Relaxed crystal structures

RbFeP2O7 (P21/c), relaxed in r2SCAN+U:
{"group": "P2_1/c", "cell": {"a": 7.509, "b": 10.04, "c": 8.317, "beta": 105.71}, "sites": [["Rb", "4e", 0.185, 0.1862, 0.0498], ["Fe", "4e", 0.2373, 0.5996, 0.2595], ["P", "4e", 0.1326, 0.5952, 0.8318], ["P", "4e", 0.4347, 0.6333, 0.6871], ["O", "4e", 0.0036, 0.5039, 0.2731], ["O", "4e", 0.0859, 0.7347, 0.7607], ["O", "4e", 0.149, 0.5869, 0.0152], ["O", "4e", 0.3208, 0.6044, 0.5109], ["O", "4e", 0.3319, 0.5556, 0.8075], ["O", "4e", 0.371, 0.0761, 0.77], ["O", "4e", 0.444, 0.7201, 0.2369]]}

LiFeGeO4 (Imma), relaxed in r2SCAN+U:
{"group": "Imma", "cell": {"a": 5.763, "b": 5.929, "c": 8.34}, "sites": [["Li", "4e", 0, 0.25, 0.6163], ["Fe", "4a", 0, 0, 0], ["Ge", "4c", 0.25, 0.25, 0.25], ["O", "8h", 0, 0.0328, 0.2452], ["O", "8i", 0.2348, 0.25, 0.0243]]}

LiFeGeO4 (R3), relaxed in r2SCAN+U:
{"group": "R3", "cell": {"a": 14.075, "c": 9.406}, "sites": [["Li", "9b", 0.2122, 0.1897, 0.25], ["Li", "9b", 0.7916, 0.8117, 0.7509], ["Fe", "9b", 0.0198, 0.2148, 0.0822], ["Fe", "9b", 0.9801, 0.7874, 0.582], ["Ge", "9b", 0.019, 0.2147, 0.4172], ["Ge", "9b", 0.9819, 0.786, 0.9181], ["O", "9b", 0.0832, 0.2106, 0.2588], ["O", "9b", 0.3393, 0.3358, 0.2521], ["O", "9b", 0.215, 0.1147, 0.422], ["O", "9b", 0.2123, 0.1216, 0.0686], ["O", "9b", 0.9195, 0.7921, 0.7591], ["O", "9b", 0.6698, 0.6638, 0.751], ["O", "9b", 0.79, 0.8783, 0.5688], ["O", "9b", 0.7869, 0.8858, 0.9232]]}

FeP2O6 (C2/c), relaxed in r2SCAN+U:
{"group": "C2/c", "cell": {"a": 11.972, "b": 8.397, "c": 9.97, "beta": 118.84}, "sites": [["Fe", "4c", 0.25, 0.25, 0], ["Fe", "4e", 0, 0.5501, 0.25], ["P", "8f", 0.0108, 0.2352, 0.4779], ["P", "8f", 0.1942, 0.0056, 0.6974], ["O", "8f", 0.0371, 0.3744, 0.4083], ["O", "8f", 0.0452, 0.2591, 0.9166], ["O", "8f", 0.0777, 0.113, 0.1548], ["O", "8f", 0.1401, 0.1362, 0.5644], ["O", "8f", 0.2029, 0.4197, 0.8187], ["O", "8f", 0.2273, 0.077, 0.8471]]}
